Relaxed structures: Pm-3m SrTiO3(100) on P4/nmm Bi2OS2(001)

1 cell of SrTiO3(100) on 1 of Bi2OS2(001), with [001] along [100]; the film is strained by +1.2% and +1.2% in the plane and −0.5% along its normal. The learned potential PET-MAD placed the film on the substrate, for up to three pairs of terminations. DFT then relaxed up to 6 Å on each side of the interface, with the rest of the substrate held and the rest of the film rigid, and the same atoms of each slab alone.

The interface (8 Bi, 19 O, 8 S, 5 Sr and 5 Ti atoms), relaxed in r2SCAN+rVV10:
45
Lattice="3.9508 0 0 0 3.9508 0 0 0 57.6" pbc="T T F"
S 0.004 1.98 6.649
Bi 1.967 0.002 6.992
S 1.976 0.002 9.478
Bi 0 1.975 10.812
O 0 0 12.067
O 1.975 1.975 12.067
Bi 1.975 0 13.322
S 0 1.975 14.674
Bi 0 1.975 17.177
S 1.975 0 17.539
S 0 1.975 20.516
Bi 1.975 0 20.878
S 1.975 0 23.381
Bi 0 1.975 24.733
O 0 0 25.988
O 1.975 1.975 25.988
Bi 1.975 0 27.242
S 0.001 1.977 28.575
S 1.989 3.943 31.015
Bi 3.927 2.003 31.074
Ti 1.876 0.106 33.621
O 1.987 1.948 33.587
O 0.033 3.946 33.587
Sr 3.891 2.042 35.44
O 2.005 3.928 35.496
Ti 1.913 0.069 37.438
O 1.985 1.964 37.432
O 0.019 3.949 37.432
O 1.972 0.011 39.363
Sr 3.947 1.987 39.363
Ti 1.972 0.011 41.304
O 3.947 0.011 41.304
O 1.972 1.987 41.304
O 1.972 0.011 43.245
Sr 3.947 1.987 43.245
Ti 1.972 0.011 45.186
O 3.947 0.011 45.186
O 1.972 1.987 45.186
O 1.967 0.009 47.106
Sr 0.003 1.988 47.059
Ti 1.991 0.021 49.109
O 3.945 0.011 49.06
O 1.974 1.985 49.061
Sr 0.015 1.995 50.762
O 1.961 0.006 50.991

The strained slab of Pm-3m SrTiO3(100) alone (15 O, 5 Sr and 5 Ti atoms), relaxed in r2SCAN+rVV10:
25
Lattice="3.9508 0 0 0 3.9508 0 0 0 30.72" pbc="T T F"
Ti 1.896 0.091 6.736
O 2.01 1.928 6.662
O 0.059 3.928 6.662
Sr 3.906 2.029 8.452
O 2.003 3.936 8.565
Ti 1.909 0.075 10.52
O 1.99 1.964 10.509
O 0.024 3.948 10.509
O 1.972 0.014 12.437
Sr 3.947 1.99 12.437
Ti 1.972 0.014 14.377
O 3.947 0.014 14.377
O 1.972 1.99 14.377
O 1.972 0.014 16.319
Sr 3.947 1.99 16.319
Ti 1.972 0.014 18.26
O 3.947 0.014 18.26
O 1.972 1.99 18.26
Sr 0.004 1.992 20.133
O 1.968 0.012 20.18
O 3.946 0.015 22.134
O 1.975 1.988 22.135
Ti 1.992 0.024 22.182
Sr 0.016 1.999 23.835
O 1.962 0.009 24.065

The interface (8 Bi, 19 O, 8 S, 5 Sr and 5 Ti atoms), relaxed in r2SCAN+rVV10:
45
Lattice="3.9508 0 0 0 3.9508 0 0 0 60.48" pbc="T T F"
S 0.004 1.98 7.796
Bi 1.967 0.002 8.14
S 1.976 0.002 10.625
Bi 0 1.975 11.96
O 0 0 13.215
O 1.975 1.975 13.215
Bi 1.975 0 14.47
S 0 1.975 15.821
Bi 0 1.975 18.325
S 1.975 0 18.686
S 0 1.975 21.663
Bi 1.975 0 22.025
S 1.975 0 24.528
Bi 0 1.975 25.88
O 0 0 27.135
O 1.975 1.975 27.135
Bi 1.975 0 28.39
S 0 1.975 29.74
Bi 0 1.974 32.248
S 1.975 3.949 32.42
O 3.946 1.97 35.18
Sr 1.982 0.001 35.428
Ti 0.011 1.978 37.093
O 1.971 1.972 37.141
O 3.95 3.946 37.141
Sr 1.979 0 39.123
O 3.947 1.97 39.077
O 1.974 1.972 41.006
Ti 3.949 1.972 41.006
O 3.949 3.947 41.006
O 3.949 1.972 42.947
Sr 1.974 3.947 42.947
O 1.974 1.972 44.888
Ti 3.949 1.972 44.888
O 3.949 3.947 44.888
O 3.949 1.972 46.83
Sr 1.974 3.947 46.83
Ti 3.876 1.935 48.739
O 0.031 0.014 48.754
O 2.012 1.984 48.757
O 0.032 1.967 50.695
Sr 1.923 0.015 50.804
Ti 3.871 2.048 52.525
O 2.037 1.937 52.606
O 0.038 3.894 52.613

The strained slab of Pm-3m SrTiO3(100) alone (15 O, 5 Sr and 5 Ti atoms), relaxed in r2SCAN+rVV10:
25
Lattice="3.9508 0 0 0 3.9508 0 0 0 30.72" pbc="T T F"
O 3.945 1.969 6.649
Sr 1.993 0.006 6.879
Ti 0.022 1.984 8.537
O 1.973 1.973 8.583
O 0.002 3.946 8.583
O 3.95 1.971 10.532
Sr 1.988 0.003 10.585
O 0.007 0 12.458
Ti 0.007 1.976 12.458
O 1.982 1.976 12.458
Sr 1.982 0 14.399
O 0.007 1.976 14.399
O 0.007 0 16.34
Ti 0.007 1.976 16.34
O 1.982 1.976 16.34
Sr 1.982 0 18.281
O 0.007 1.976 18.281
O 0.039 0.018 20.205
Ti 3.884 1.939 20.191
O 2.02 1.988 20.209
O 0.04 1.971 22.146
Sr 1.931 0.019 22.255
Ti 3.879 2.052 23.976
O 2.045 1.941 24.058
O 0.046 3.898 24.065
